Relaxed structures from a DFT study of Ti on Al's site in Al7BN8 (Cm)

They can include metastable forms and reference structures, such as a clean host or a free molecule. Learned potentials proposed many of the starting structures, and made any amorphous part.

A periodic cell (Al104B15N120Ti, charge -1), relaxed in r2SCAN:
240
Lattice="9.7746 -9.1373 5.2844 -9.7746 -9.1373 -5.2844 4.8652 -9.1373 -10.5552" pbc="T T T"
Al 0.059 -22.85 -13.14
Al 0.051 -19.782 -13.137
N -1.86 -19.729 -13.077
Al -4.815 -16.737 -13.111
Al 0.003 -16.729 -13.131
Al 0.002 -13.707 -13.148
N -1.886 -17.046 -12.899
Al -2.335 -15.21 -12.391
N 0.81 -21.317 -12.294
N 0.636 -18.264 -12.28
N -4.21 -15.218 -12.286
N 0.814 -15.218 -12.288
B -2.448 -18.323 -12.23
N 2.978 -21.318 -10.682
N 2.969 -15.222 -10.679
N -1.929 -18.322 -10.622
Al -0.03 -18.278 -10.563
Al -4.876 -15.221 -10.575
N -1.766 -15.217 -10.58
Al -0.025 -12.17 -10.566
N -1.922 -12.14 -10.645
N 3.135 -24.359 -10.543
Al 0.116 -21.32 -10.537
N 3.122 -18.269 -10.544
Al 0.103 -15.22 -10.545
N 3.124 -12.174 -10.544
Al 2.487 -19.763 -9.654
Al 2.474 -16.78 -9.659
Al -2.398 -16.713 -9.681
Al -2.398 -13.729 -9.677
Al 2.478 -13.665 -9.658
Al 2.486 -10.683 -9.655
N 5.486 -25.886 -9.623
Al 2.497 -22.87 -9.645
N 5.508 -22.814 -9.633
N 0.607 -19.773 -9.642
N 5.483 -19.814 -9.635
N 0.594 -16.774 -9.648
N -4.282 -16.724 -9.648
N 5.485 -16.72 -9.64
N -4.282 -13.72 -9.648
N 0.599 -13.67 -9.647
N 5.486 -13.723 -9.64
N 0.607 -10.673 -9.644
N 5.49 -10.623 -9.635
Al 4.978 -22.84 -7.856
Al 0.065 -19.81 -7.865
Al 4.945 -19.769 -7.857
Al 9.824 -19.803 -7.855
Al 4.94 -16.753 -7.864
Al 0.055 -16.736 -7.873
Al 9.832 -16.735 -7.856
Al -4.817 -13.686 -7.872
Al 0.055 -13.709 -7.873
Al 4.941 -13.693 -7.864
Al -4.825 -10.66 -7.863
Al 4.943 -10.677 -7.854
Al 0.065 -10.637 -7.868
N 3.043 -22.963 -7.8
N 7.914 -19.861 -7.794
N 3.026 -19.664 -7.808
N 3.023 -16.872 -7.816
N -1.861 -16.619 -7.816
N 7.914 -16.61 -7.799
N -1.86 -13.825 -7.815
N 7.915 -13.84 -7.8
N 3.024 -13.575 -7.814
N -6.742 -10.78 -7.81
N 3.026 -10.782 -7.81
N -1.852 -10.518 -7.8
N 3.038 -7.486 -7.797
N 7.887 -22.547 -7.711
N 0.657 -21.317 -6.996
Al 2.5 -21.316 -6.987
N 5.682 -21.283 -7.002
B 7.334 -21.27 -6.977
N 10.413 -21.32 -6.998
N 0.808 -18.27 -7.028
B 2.442 -18.274 -7.012
N 5.53 -18.254 -6.994
N 10.586 -18.267 -7.011
Al 7.373 -18.247 -6.976
N -4.073 -15.223 -7.026
B -2.442 -15.224 -7.016
N 0.644 -15.223 -7.012
Al 2.484 -15.224 -7.005
N 5.697 -15.223 -7.021
B 7.334 -15.225 -7.006
N 10.424 -15.224 -6.993
B -7.321 -12.175 -7.008
N -4.234 -12.174 -7.004
Al -2.393 -12.174 -6.997
N 0.809 -12.175 -7.029
B 2.442 -12.172 -7.012
N 5.53 -12.191 -6.992
Al 7.374 -12.205 -6.975
N 5.671 -9.165 -6.992
N -4.06 -9.127 -7.03
B -2.435 -9.128 -7.005
N 0.653 -9.13 -6.994
Al 2.496 -9.135 -6.981
N 2.97 -18.272 -5.42
N 12.754 -18.264 -5.398
N -1.917 -15.224 -5.412
N 7.864 -15.225 -5.4
N -6.793 -12.179 -5.411
N 2.967 -12.173 -5.422
N -1.915 -9.126 -5.399
N 2.988 -6.085 -5.403
N 3.127 -21.311 -5.256
Al 5.006 -21.304 -5.255
Al 0.117 -18.272 -5.271
Al 4.871 -18.26 -5.28
Al 9.892 -18.263 -5.254
Al -0.018 -15.223 -5.296
N 3.125 -15.223 -5.284
Al 5.003 -15.223 -5.265
Al 9.765 -15.223 -5.275
Al -4.893 -12.177 -5.286
N -1.758 -12.176 -5.269
Al 0.117 -12.173 -5.273
Al 4.868 -12.187 -5.278
N -6.593 -9.152 -5.282
Al -4.733 -9.145 -5.272
Al -0.013 -9.127 -5.278
N 3.123 -9.137 -5.25
Al 0.118 -6.086 -5.257
N 8.014 -18.253 -5.249
N 8.012 -12.196 -5.246
Al 5 -9.146 -5.243
N 0.607 -19.814 -4.363
Al 2.488 -19.821 -4.372
N 5.484 -19.753 -4.353
Al 7.368 -19.74 -4.355
Al -2.397 -16.781 -4.378
N 5.496 -16.764 -4.361
Al 7.374 -16.769 -4.36
N 0.601 -16.722 -4.381
Al 2.483 -16.719 -4.4
N 10.388 -16.718 -4.353
Al 12.272 -16.71 -4.362
N -4.278 -13.677 -4.367
Al -2.396 -13.667 -4.379
N 0.598 -13.723 -4.384
Al 2.479 -13.725 -4.406
N 5.495 -13.682 -4.361
Al 7.373 -13.681 -4.359
N 10.386 -13.728 -4.352
N -4.266 -10.69 -4.36
Al -2.389 -10.688 -4.368
Al -7.265 -10.623 -4.365
N 0.602 -10.63 -4.362
Al 2.485 -10.628 -4.363
N -4.307 -7.595 -4.365
Al -2.417 -7.572 -4.363
N 0.614 -7.632 -4.36
Al 2.496 -7.639 -4.37
N 0.614 -4.539 -4.361
Al 2.497 -4.532 -4.372
N 5.479 -10.698 -4.345
Al 7.363 -10.717 -4.339
Ti -7.188 -7.517 -4.283
Al 0.068 -16.756 -2.6
Al 9.845 -16.754 -2.575
Al 4.949 -16.728 -2.583
N 3.035 -16.64 -2.583
N 3.029 -13.799 -2.596
Al 0.063 -13.681 -2.603
Al 4.944 -13.716 -2.583
Al 9.842 -13.692 -2.575
Al 0.072 -10.668 -2.579
Al 4.944 -10.652 -2.57
Al 0.069 -7.597 -2.584
Al 4.958 -7.622 -2.587
Al 0.072 -4.574 -2.583
N -1.847 -16.873 -2.535
N 7.926 -16.864 -2.516
N -1.851 -13.571 -2.536
N 7.923 -13.582 -2.515
N -1.844 -10.779 -2.526
N 7.92 -10.795 -2.507
N 3.03 -10.535 -2.515
N 3.041 -7.734 -2.524
N -1.847 -7.483 -2.528
N -1.84 -4.687 -2.526
N 3.04 -4.44 -2.525
N 0.796 -15.217 -1.785
B 2.45 -15.202 -1.799
N 0.664 -18.26 -1.72
Al 2.507 -18.256 -1.714
Al -2.374 -15.222 -1.712
N 5.533 -15.222 -1.703
Al 7.372 -15.223 -1.692
N 10.595 -15.222 -1.728
B 12.231 -15.22 -1.711
B -2.426 -12.178 -1.723
N 0.658 -12.182 -1.722
Al 2.5 -12.199 -1.692
N 5.703 -12.183 -1.732
B 7.335 -12.182 -1.708
Al -2.393 -9.128 -1.712
N 0.821 -9.131 -1.741
B 2.452 -9.139 -1.719
N 5.54 -9.134 -1.718
Al 7.381 -9.134 -1.712
B -2.433 -6.083 -1.723
N 0.661 -6.086 -1.719
Al 2.501 -6.088 -1.708
Al -2.391 -3.042 -1.714
N 0.823 -3.038 -1.742
N 2.961 -15.158 -0.344
N 7.87 -12.181 -0.115
N 2.98 -9.137 -0.124
Al 0.016 -18.261 0
Al 0.153 -15.198 -0.002
Al 4.834 -15.206 0.027
N 8.014 -15.224 0.033
Al 0.022 -12.186 0.004
N 3.131 -12.204 0.04
Al 5.002 -12.178 0.026
Al 9.767 -12.179 0.004
Al 0.134 -9.134 0.018
Al 4.878 -9.135 -0.001
N 8.016 -9.133 0.016
Al 0 -6.085 -0.003
N 3.137 -6.089 0.019
Al 5.013 -6.088 0.017
Al 0.136 -3.035 0.017
N 5.501 -13.711 0.921
Al 7.372 -13.731 0.92
Al 2.501 -10.704 0.922
N 5.5 -10.627 0.919
Al 7.38 -10.625 0.911
Al 2.5 -7.582 0.91
N 5.497 -7.635 0.917
Al 2.501 -4.597 0.91
Al 2.562 -13.766 0.975
Al 9.848 -10.638 2.702
N 7.931 -10.528 2.756
B 7.349 -9.129 3.556

A periodic cell (Al104B15N120Ti, charge -2, atomic moments summing to 0.8 μB), relaxed in r2SCAN:
240
Lattice="9.7746 -9.1373 5.2844 -9.7746 -9.1373 -5.2844 4.8652 -9.1373 -10.5552" pbc="T T T"
Al -0.041 -13.732 -13.162
Al 0.054 -22.85 -13.142
Al 0.042 -19.775 -13.141
N -1.866 -19.738 -13.083
Al -4.802 -16.729 -13.139
Al -0.007 -16.704 -13.123
N -1.87 -17.064 -12.871
Al -2.353 -15.199 -12.441
N 0.804 -21.316 -12.299
N 0.634 -18.259 -12.283
N -4.231 -15.215 -12.275
N 0.83 -15.212 -12.283
B -2.452 -18.319 -12.229
N 2.967 -21.314 -10.689
N 2.972 -15.224 -10.677
N 3.128 -24.357 -10.55
N -1.934 -18.326 -10.611
Al -0.038 -18.274 -10.569
Al -4.887 -15.221 -10.574
N -1.776 -15.212 -10.6
Al 0.091 -15.218 -10.555
Al -0.036 -12.174 -10.575
N -1.933 -12.128 -10.635
Al 0.112 -21.319 -10.541
N 3.116 -18.267 -10.546
N 3.115 -12.181 -10.549
Al 2.48 -19.762 -9.66
N 0.589 -16.77 -9.652
Al 2.468 -16.777 -9.661
Al -2.403 -16.706 -9.695
Al -2.407 -13.73 -9.69
Al 2.47 -13.669 -9.66
Al 2.483 -10.686 -9.661
N 5.448 -25.91 -9.632
Al 2.5 -22.873 -9.65
N 5.48 -22.807 -9.635
N 0.601 -19.77 -9.646
N 5.474 -19.813 -9.635
N -4.289 -16.724 -9.646
N 5.482 -16.724 -9.639
N -4.291 -13.718 -9.645
N 0.591 -13.672 -9.649
N 5.481 -13.729 -9.639
N 0.602 -10.679 -9.648
N 5.476 -10.641 -9.636
Al 4.972 -22.841 -7.855
Al 0.06 -19.809 -7.869
Al 4.935 -19.766 -7.856
Al 9.813 -19.812 -7.854
Al 4.936 -16.751 -7.863
Al 0.048 -16.734 -7.878
Al 9.83 -16.738 -7.857
Al -4.823 -13.687 -7.871
Al 0.049 -13.71 -7.877
Al 4.937 -13.694 -7.863
Al -4.837 -10.658 -7.858
Al 4.943 -10.676 -7.856
Al 0.064 -10.639 -7.871
N 3.032 -22.963 -7.801
N 7.902 -19.845 -7.789
N 3.016 -19.661 -7.814
N 3.018 -16.87 -7.818
N -1.867 -16.616 -7.822
N 7.911 -16.606 -7.798
N -1.866 -13.827 -7.821
N 7.91 -13.842 -7.798
N 3.02 -13.575 -7.818
N -6.75 -10.792 -7.822
N 3.021 -10.784 -7.813
N -1.853 -10.519 -7.795
N 3.031 -7.484 -7.793
N 7.857 -22.5 -7.691
N 0.654 -21.316 -7.001
Al 2.498 -21.318 -6.991
N 5.662 -21.272 -6.996
B 7.316 -21.254 -6.97
N 10.399 -21.335 -7.006
N 0.801 -18.268 -7.031
B 2.435 -18.274 -7.015
N 5.522 -18.251 -6.99
N 10.578 -18.272 -7.016
Al 7.366 -18.238 -6.972
N -4.078 -15.223 -7.026
B -2.447 -15.223 -7.02
N 0.639 -15.223 -7.012
Al 2.48 -15.223 -7.006
N 5.693 -15.223 -7.017
B 7.332 -15.223 -7.004
N 10.422 -15.225 -6.996
B -7.326 -12.178 -7.009
N -4.24 -12.175 -7.002
Al -2.399 -12.176 -7.001
N 0.804 -12.177 -7.03
B 2.438 -12.171 -7.015
N 5.525 -12.193 -6.99
Al 7.369 -12.205 -6.975
N 5.666 -9.165 -6.991
N -4.062 -9.129 -7.026
B -2.439 -9.13 -7
N 0.654 -9.133 -6.997
Al 2.499 -9.132 -6.983
N 2.962 -18.273 -5.425
N 12.746 -18.275 -5.409
N -1.92 -15.224 -5.415
N 7.864 -15.225 -5.398
N -6.8 -12.195 -5.413
N 2.963 -12.173 -5.425
N -1.912 -9.127 -5.399
N 2.977 -6.088 -5.4
N 3.116 -21.314 -5.259
Al 4.995 -21.301 -5.251
Al 0.111 -18.273 -5.273
Al 4.862 -18.26 -5.276
Al 9.891 -18.267 -5.257
Al -0.022 -15.224 -5.295
N 3.12 -15.225 -5.285
Al 4.999 -15.223 -5.26
Al 9.768 -15.226 -5.276
Al -4.904 -12.175 -5.285
N -1.762 -12.177 -5.273
Al 0.113 -12.173 -5.274
Al 4.864 -12.187 -5.276
N -6.617 -9.193 -5.308
Al -4.769 -9.153 -5.274
Al -9.75 -9.124 -5.282
Al -0.014 -9.13 -5.282
Al 0.113 -6.09 -5.26
N 8.01 -18.251 -5.245
N 8.008 -12.197 -5.246
N 3.118 -9.14 -5.248
Al 4.997 -9.145 -5.246
N 0.6 -19.817 -4.368
Al 2.481 -19.822 -4.374
Al -2.399 -16.781 -4.379
N 5.492 -16.765 -4.358
Al 7.37 -16.767 -4.356
N 0.595 -16.723 -4.383
Al 2.479 -16.721 -4.398
N 10.393 -16.722 -4.357
Al 12.29 -16.714 -4.366
N -4.281 -13.677 -4.369
Al -2.4 -13.668 -4.381
N 0.593 -13.723 -4.384
Al 2.475 -13.725 -4.409
N 5.494 -13.682 -4.358
Al 7.372 -13.682 -4.358
N 10.384 -13.727 -4.357
N -4.268 -10.692 -4.361
Al -2.396 -10.688 -4.373
Al -7.28 -10.621 -4.375
N 0.601 -10.632 -4.364
Al 2.484 -10.632 -4.36
N -4.317 -7.604 -4.37
Al -2.431 -7.578 -4.367
N 0.61 -7.635 -4.363
Al 2.492 -7.64 -4.369
N 0.608 -4.541 -4.365
Al 2.491 -4.535 -4.372
N 5.477 -19.75 -4.348
Al 7.361 -19.736 -4.346
N 5.473 -10.699 -4.342
Al 7.357 -10.718 -4.338
Ti -7.088 -7.452 -4.238
Al 0.068 -16.758 -2.595
Al 9.847 -16.757 -2.58
N 3.033 -16.651 -2.591
Al 4.942 -16.729 -2.575
N 3.029 -13.792 -2.607
Al 0.063 -13.687 -2.597
Al 4.942 -13.719 -2.578
Al 9.842 -13.693 -2.578
Al 0.068 -10.67 -2.581
Al 4.939 -10.655 -2.566
Al 0.063 -7.599 -2.587
Al 4.953 -7.623 -2.587
Al 0.071 -4.578 -2.585
N -1.851 -16.876 -2.54
N 7.928 -16.866 -2.516
N -1.854 -13.571 -2.541
N 7.924 -13.582 -2.514
N -1.847 -10.779 -2.531
N 7.917 -10.795 -2.506
N 3.024 -10.539 -2.51
N 3.036 -7.739 -2.523
N -1.85 -7.485 -2.531
N -1.835 -4.69 -2.525
N 3.034 -4.447 -2.527
N 0.795 -15.219 -1.778
B 2.455 -15.194 -1.792
N 0.652 -18.271 -1.731
Al 2.495 -18.265 -1.712
Al -2.373 -15.224 -1.715
N 5.538 -15.223 -1.704
Al 7.372 -15.225 -1.693
N 10.589 -15.224 -1.731
B 12.228 -15.227 -1.716
B -2.433 -12.178 -1.727
N 0.654 -12.181 -1.723
Al 2.497 -12.207 -1.681
N 5.701 -12.184 -1.728
B 7.333 -12.182 -1.706
Al -2.399 -9.128 -1.717
N 0.816 -9.133 -1.742
B 2.448 -9.143 -1.717
N 5.534 -9.135 -1.717
Al 7.376 -9.132 -1.717
B -2.436 -6.08 -1.722
N 0.659 -6.091 -1.72
Al 2.499 -6.092 -1.708
Al -2.405 -3.052 -1.719
N 0.818 -3.044 -1.744
N 2.989 -15.138 -0.372
N 7.871 -12.181 -0.118
N 2.973 -9.144 -0.122
Al 0.165 -15.223 0.022
Al 4.834 -15.189 0.037
N 8.01 -15.229 0.034
Al 0.012 -12.187 0.003
Al 4.989 -12.184 0.03
Al 9.765 -12.181 -0.001
Al 0.129 -9.135 0.016
Al 4.871 -9.14 0.001
N 8.009 -9.134 0.013
Al -0.001 -6.089 -0.003
N 3.133 -6.096 0.02
Al 5.01 -6.089 0.018
Al 0.128 -3.043 0.014
N 3.12 -12.218 0.052
N 5.518 -13.702 0.924
Al 7.375 -13.731 0.922
Al 2.493 -10.716 0.926
N 5.493 -10.63 0.92
Al 7.371 -10.627 0.907
Al 2.498 -7.588 0.912
N 5.493 -7.638 0.916
Al 2.497 -4.6 0.909
Al 2.538 -13.807 1.001
Al 9.839 -10.645 2.698
N 7.922 -10.536 2.75
B 7.344 -9.136 3.558

A periodic cell (Al104B15N120Ti, atomic moments summing to 0.8 μB), relaxed in r2SCAN:
240
Lattice="9.7746 -9.1373 5.2844 -9.7746 -9.1373 -5.2844 4.8652 -9.1373 -10.5552" pbc="T T T"
Al 0.059 -22.855 -13.136
Al 0.06 -19.79 -13.131
N -1.856 -19.686 -13.074
Al 0.056 -16.763 -13.107
Al -4.832 -16.736 -13.115
Al 0.052 -13.695 -13.138
N -1.851 -16.942 -12.931
N 0.811 -21.322 -12.29
N 0.649 -18.282 -12.263
N -4.23 -15.224 -12.268
N 0.804 -15.224 -12.287
B -2.44 -18.285 -12.227
Al -2.386 -15.225 -12.245
N 2.971 -21.319 -10.677
N 2.965 -15.226 -10.677
N -1.916 -12.18 -10.678
N -1.921 -18.3 -10.633
Al -4.897 -15.225 -10.552
Al 4.865 -15.226 -10.553
Al -0.015 -12.179 -10.558
N 3.126 -24.359 -10.538
Al 0.118 -21.322 -10.533
Al -0.021 -18.282 -10.547
N 3.126 -18.273 -10.533
N -1.759 -15.223 -10.517
Al 0.116 -15.225 -10.527
N 3.127 -12.178 -10.535
N 5.468 -25.889 -9.619
Al 2.486 -22.873 -9.644
N 5.495 -22.81 -9.634
N 0.608 -19.777 -9.632
Al 2.487 -19.765 -9.644
N 5.487 -19.818 -9.634
N 0.601 -16.778 -9.637
Al 2.483 -16.784 -9.646
N -4.281 -16.725 -9.636
Al -2.399 -16.723 -9.636
N 5.486 -16.722 -9.634
N -4.281 -13.726 -9.636
Al -2.4 -13.732 -9.638
N 0.605 -13.674 -9.636
Al 2.486 -13.668 -9.646
N 5.486 -13.728 -9.636
N 0.607 -10.682 -9.639
Al 2.488 -10.687 -9.646
N 5.494 -10.625 -9.631
Al 4.956 -22.853 -7.855
Al 0.067 -19.811 -7.855
Al 4.95 -19.784 -7.856
Al 9.833 -19.807 -7.852
Al 4.949 -16.762 -7.856
Al 0.065 -16.74 -7.858
Al 9.834 -16.74 -7.853
Al -4.819 -13.69 -7.859
Al 0.066 -13.713 -7.858
Al 4.95 -13.693 -7.857
Al -4.818 -10.669 -7.866
Al 0.068 -10.645 -7.861
N 3.036 -22.969 -7.8
N 7.914 -22.71 -7.79
N 7.915 -19.919 -7.797
N 3.033 -19.673 -7.8
N 3.031 -16.877 -7.803
N -1.851 -16.625 -7.794
N 7.916 -16.626 -7.797
N -1.851 -13.824 -7.796
N 7.916 -13.833 -7.796
N 3.032 -13.577 -7.803
N -6.735 -10.789 -7.816
N 3.033 -10.781 -7.803
Al 4.951 -10.669 -7.85
N -1.848 -10.531 -7.804
N 3.029 -7.487 -7.793
N 0.656 -21.321 -6.991
Al 2.497 -21.321 -6.983
N 5.701 -21.316 -7.011
B 7.33 -21.315 -6.992
N 10.42 -21.32 -6.99
N 0.817 -18.275 -7.017
B 2.448 -18.275 -7.001
N 5.538 -18.273 -6.993
Al 7.379 -18.272 -6.979
N 10.587 -18.273 -7.009
N -4.066 -15.225 -7.017
B -2.436 -15.226 -6.998
N 0.653 -15.226 -6.999
Al 2.494 -15.228 -6.99
N 5.702 -15.228 -7.016
B 7.333 -15.229 -6.996
N 10.422 -15.229 -6.989
B -7.319 -12.182 -7.005
N -4.23 -12.177 -6.996
Al -2.388 -12.176 -6.983
N 0.818 -12.178 -7.02
B 2.448 -12.177 -7.003
N 5.537 -12.184 -6.992
Al 7.378 -12.189 -6.974
N -4.057 -9.133 -7.032
B -2.431 -9.133 -7.008
N 0.652 -9.135 -6.992
Al 2.494 -9.137 -6.977
N 5.693 -9.142 -6.995
N 2.977 -18.274 -5.405
N 12.75 -18.27 -5.394
N -1.909 -15.226 -5.4
N 7.863 -15.23 -5.398
N -6.789 -12.189 -5.406
N 2.974 -12.175 -5.408
N -1.921 -9.13 -5.399
N 2.977 -6.089 -5.396
N 3.132 -21.32 -5.257
Al 5.009 -21.318 -5.255
Al 0.126 -18.273 -5.259
Al 4.877 -18.271 -5.279
N 8.019 -18.272 -5.253
Al 9.896 -18.271 -5.252
Al -0.01 -15.226 -5.283
N 3.133 -15.225 -5.267
Al 5.01 -15.227 -5.26
Al 9.763 -15.228 -5.273
Al -4.889 -12.183 -5.279
N -1.75 -12.179 -5.259
Al 0.125 -12.177 -5.263
Al 4.875 -12.183 -5.277
N -6.58 -9.19 -5.299
Al -4.717 -9.157 -5.273
Al -9.764 -9.129 -5.281
Al -0.014 -9.131 -5.277
N 3.129 -9.134 -5.251
Al 0.118 -6.089 -5.255
N 8.016 -12.188 -5.247
Al 5.005 -9.14 -5.243
N 0.611 -19.82 -4.358
Al 2.492 -19.829 -4.373
N 5.496 -19.768 -4.359
Al 7.377 -19.761 -4.364
Al -2.39 -16.782 -4.369
N 5.499 -16.775 -4.361
Al 7.379 -16.781 -4.365
N 0.611 -16.723 -4.365
Al 2.492 -16.716 -4.379
N 10.386 -16.724 -4.352
Al 12.269 -16.715 -4.36
N -4.272 -13.68 -4.36
Al -2.391 -13.67 -4.37
N 0.608 -13.726 -4.37
Al 2.488 -13.729 -4.389
N 5.499 -13.681 -4.362
Al 7.378 -13.678 -4.363
N -4.259 -10.694 -4.353
Al -2.383 -10.695 -4.361
Al -7.266 -10.642 -4.367
N 0.606 -10.63 -4.359
Al 2.49 -10.624 -4.366
N -4.321 -7.588 -4.357
Al -2.412 -7.577 -4.364
N 0.607 -7.636 -4.357
Al 2.489 -7.644 -4.364
N 0.608 -4.542 -4.356
Al 2.491 -4.534 -4.365
N 10.38 -13.732 -4.35
N 5.487 -10.691 -4.348
Al 7.37 -10.707 -4.343
Ti -7.18 -7.593 -4.329
Al 0.076 -16.756 -2.586
Al 9.846 -16.76 -2.575
Al 4.957 -16.736 -2.585
N 3.037 -13.806 -2.566
Al 0.07 -13.685 -2.591
Al 4.954 -13.713 -2.588
Al 9.842 -13.693 -2.572
Al 0.077 -10.668 -2.578
Al 4.952 -10.647 -2.573
Al 0.068 -7.599 -2.58
Al 4.956 -7.622 -2.574
Al 0.072 -4.577 -2.577
N -1.84 -16.875 -2.525
N 7.929 -16.873 -2.519
N 3.041 -16.625 -2.544
N -1.844 -13.576 -2.527
N 7.925 -13.581 -2.515
N -1.839 -10.784 -2.519
N 7.923 -10.79 -2.507
N 3.036 -10.528 -2.521
N 3.039 -7.735 -2.52
N -1.855 -7.487 -2.525
N -1.846 -4.692 -2.522
N 3.038 -4.443 -2.52
N 0.815 -15.217 -1.756
B 2.456 -15.193 -1.764
N 0.669 -18.265 -1.713
Al 2.509 -18.275 -1.724
Al -2.377 -15.225 -1.709
N 5.546 -15.225 -1.72
Al 7.386 -15.227 -1.702
N 10.591 -15.226 -1.726
B 12.222 -15.226 -1.708
B -2.425 -12.183 -1.719
N 0.662 -12.181 -1.717
Al 2.503 -12.179 -1.71
N 5.708 -12.183 -1.733
B 7.338 -12.184 -1.711
Al -2.379 -9.14 -1.701
N 0.823 -9.132 -1.737
B 2.454 -9.132 -1.718
N 5.544 -9.136 -1.712
Al 7.386 -9.137 -1.697
B -2.431 -6.087 -1.717
N 0.658 -6.089 -1.715
Al 2.5 -6.09 -1.701
Al -2.379 -3.042 -1.705
N 0.826 -3.041 -1.736
N 2.986 -15.147 -0.246
N 7.866 -12.183 -0.113
N 2.984 -9.132 -0.12
Al 0.134 -15.207 0.009
Al 4.878 -15.206 -0.008
N 8.011 -15.229 0.03
Al 0.005 -12.177 0
N 3.143 -12.169 0.019
Al 5.018 -12.175 0.024
Al 9.765 -12.181 0.008
Al 0.137 -9.133 0.022
Al 4.883 -9.134 0.004
N 8.024 -9.135 0.028
N 3.141 -6.091 0.024
Al 5.018 -6.09 0.025
Al 0.139 -3.04 0.023
Al 2.514 -13.665 0.909
N 5.499 -13.725 0.924
Al 7.381 -13.733 0.919
Al 2.502 -10.686 0.913
N 5.505 -10.629 0.925
Al 7.386 -10.625 0.918
Al 2.502 -7.58 0.914
N 5.503 -7.638 0.924
Al 2.502 -4.603 0.915
Al 9.852 -10.643 2.706
N 7.935 -10.532 2.762
B 7.352 -9.133 3.563

A periodic cell (Al41B6N48Ti, charge +1), relaxed in HSE06:
96
Lattice="9.7657 0 0.0055 4.8829 -9.1373 0.0027 -0.0177 0 -10.5579" pbc="T T T"
Al 5.005 -6.075 -10.553
N 12.897 -6.1 -10.53
N 8.012 -3.044 -10.536
Al 9.89 -3.046 -10.536
N 3.13 -0.021 -10.547
Al 5.047 -0.013 -10.547
N 5.521 -7.645 -9.637
Ti 7.433 -7.63 -9.631
N 10.335 -7.587 -9.631
Al 12.243 -7.583 -9.639
Al 2.494 -4.605 -9.642
N 10.376 -4.591 -9.631
N 5.489 -4.546 -9.635
Al 7.366 -4.507 -9.627
N 5.484 -1.553 -9.634
Al 7.37 -1.56 -9.638
Al 2.476 -1.526 -9.63
N 10.368 -1.495 -9.63
Al 4.95 -4.581 -7.852
Al 9.839 -4.558 -7.851
Al 4.953 -1.517 -7.851
N 7.925 -7.756 -7.759
Al 4.946 -7.611 -7.831
Al 9.869 -7.623 -7.83
N 12.798 -7.493 -7.8
N 3.033 -4.707 -7.796
N 7.919 -4.439 -7.794
N 7.913 -1.659 -7.794
Al 9.83 -1.544 -7.848
N 3.03 -1.396 -7.791
N 5.542 -6.096 -6.995
Al 7.377 -6.066 -6.96
N 10.596 -6.089 -7.009
B 12.222 -6.086 -6.987
Al 2.498 -3.057 -6.975
N 5.708 -3.048 -7.015
B 7.333 -3.041 -6.988
N 10.425 -3.05 -6.99
N 0.827 -0.009 -7.012
B 2.44 -0.044 -6.962
N 5.542 -0.005 -6.991
Al 7.383 -0.011 -6.976
N 12.741 -6.096 -5.403
N 7.857 -3.048 -5.405
N 2.973 -0.014 -5.401
Al 4.874 -6.094 -5.276
N 8.023 -6.095 -5.252
N 3.137 -3.052 -5.255
Al 5.015 -3.05 -5.258
Al 9.758 -3.049 -5.276
Al 0.128 -0.007 -5.252
Al 4.877 -0.008 -5.274
N 8.019 -0.004 -5.255
Al 9.902 -6.091 -5.25
Al 12.258 -7.652 -4.367
N 5.494 -7.592 -4.359
Al 7.374 -7.585 -4.374
N 10.374 -7.644 -4.357
N 5.495 -4.598 -4.36
Al 7.375 -4.601 -4.371
Al 2.495 -4.539 -4.368
N 10.379 -4.543 -4.354
Al 2.491 -1.57 -4.365
N 10.376 -1.554 -4.351
N 5.495 -1.502 -4.357
Al 7.376 -1.492 -4.365
Al 4.955 -7.629 -2.585
Al 9.846 -7.601 -2.58
Al 4.956 -4.552 -2.585
Al 9.845 -4.58 -2.58
Al 4.962 -1.541 -2.582
Al 9.839 -1.517 -2.576
N 12.804 -7.751 -2.516
N 7.921 -7.479 -2.521
N 7.919 -4.705 -2.524
N 3.039 -4.439 -2.517
N 3.04 -1.658 -2.518
N 7.922 -1.391 -2.514
B 7.334 -6.081 -1.783
N 5.719 -6.09 -1.747
N 10.434 -6.091 -1.715
Al 12.276 -6.095 -1.704
B 2.457 -3.052 -1.725
N 5.548 -3.048 -1.713
Al 7.386 -3.046 -1.704
N 10.597 -3.047 -1.732
N 0.663 0 -1.716
Al 2.496 -0.007 -1.739
N 5.713 0 -1.743
B 7.344 -0.001 -1.732
N 12.74 -9.135 -0.117
N 7.875 -6.072 -0.141
N 2.984 -3.05 -0.125
Al 9.797 -6.072 -0.004
Al 4.884 -3.049 -0.002
Al 9.754 -0.02 -0.007
